Relaxed surfaces of Ca2IrSi (R3m)

Miller indices refer to the conventional cell with roughly a = 4.1 Å, c = 22.9 Å. A slab's termination, or an adsorbate's site, needn't be the most stable one. Unless it was free, the lattice is the bulk crystal's, which may come from another functional.

A (0001) slab (4 Ca, 2 Ir and 2 Si atoms), relaxed in r2SCAN with the first 4 atoms held:
8
Lattice="4.0837 0 0 -2.0419 3.5366 0 0 0 26.6819" pbc="T T F"
Ca 0 0 6.359
Ir 2.042 1.179 8.19
Si 0 2.358 8.262
Ca 0 0 10.226
Ca 0 2.358 13.956
Si 2.042 1.179 15.92
Ir 0 0 15.988
Ca 0 2.358 17.821

A (0001) slab with CO added as an adsorbate (1 C, 12 Ca, 6 Ir, 1 O and 6 Si atoms), relaxed in r2SCAN with the first 12 atoms held:
26
Lattice="0 7.0732 0 -6.1256 3.5366 0 0 0 26.6819" pbc="T T F"
Ca 0 0 6.359
Ca -2.042 3.537 6.359
Ca -4.084 7.073 6.359
Ir -2.042 1.179 8.19
Ir -4.084 4.715 8.19
Ir 0 4.715 8.19
Si -4.084 2.358 8.262
Si 0 2.358 8.262
Si -2.042 5.894 8.262
Ca 0 0 10.226
Ca -2.042 3.537 10.226
Ca -4.084 7.073 10.226
Ca -4.071 2.384 13.947
Ca 0 2.393 13.919
Ca -2.054 5.92 13.947
Si -3.957 4.672 15.879
Si 0 4.874 15.892
Si -2.168 8.208 15.879
Ir -1.915 3.489 16.006
Ir -4.21 7.026 16.006
Ir 0 0.156 16.257
Ca -2.11 5.804 17.897
Ca -4.016 9.34 17.897
Ca 0 2.602 18.081
C 0 0.155 18.233
O 0 6.176 18.988

A (0001) slab with CO added as an adsorbate (1 C, 12 Ca, 6 Ir, 1 O and 6 Si atoms), relaxed in r2SCAN with the first 12 atoms held:
26
Lattice="0 7.0732 0 -6.1256 3.5366 0 0 0 26.6819" pbc="T T F"
Ca 0 0 6.359
Ca -2.042 3.537 6.359
Ca -4.084 7.073 6.359
Ir -2.042 1.179 8.19
Ir -4.084 4.715 8.19
Ir 0 4.715 8.19
Si -4.084 2.358 8.262
Si 0 2.358 8.262
Si -2.042 5.894 8.262
Ca 0 0 10.226
Ca -2.042 3.537 10.226
Ca -4.084 7.073 10.226
Ca -2.072 5.903 13.927
Ca -0.068 2.394 14
Ca -4.109 9.393 14
Ir -0.128 7.026 15.814
Si -4.213 4.668 15.869
Si -2.07 1.316 16.006
Ir -2.077 3.671 16.038
Ir -4.008 7.015 16.038
Si -6.044 8.199 16.006
Ca -4.141 2.437 17.911
Ca -6.109 5.846 17.911
Ca -1.981 5.956 17.974
C -0.139 7.02 19.062
O -5.227 4.083 19.383

A (0001) slab (12 Ca, 6 Ir and 6 Si atoms), relaxed in r2SCAN with the first 12 atoms held:
24
Lattice="0 7.0732 0 -6.1256 3.5366 0 0 0 26.6819" pbc="T T F"
Ca 0 0 6.359
Ca -2.042 3.537 6.359
Ca -4.084 7.073 6.359
Ir -2.042 1.179 8.19
Ir -4.084 4.715 8.19
Ir 0 4.715 8.19
Si -4.084 2.358 8.262
Si 0 2.358 8.262
Si -2.042 5.894 8.262
Ca 0 0 10.226
Ca -2.042 3.537 10.226
Ca -4.084 7.073 10.226
Ca 0 2.374 13.931
Ca -4.082 2.371 13.991
Ca -2.044 5.908 13.991
Si -3.973 4.669 15.946
Si 0 4.861 15.946
Si -2.153 8.206 15.946
Ir 0 0.149 15.999
Ir -1.928 3.488 15.988
Ir -4.197 7.025 15.988
Ca -4.084 2.378 17.819
Ca -2.041 5.914 17.819
Ca 0 2.376 17.903
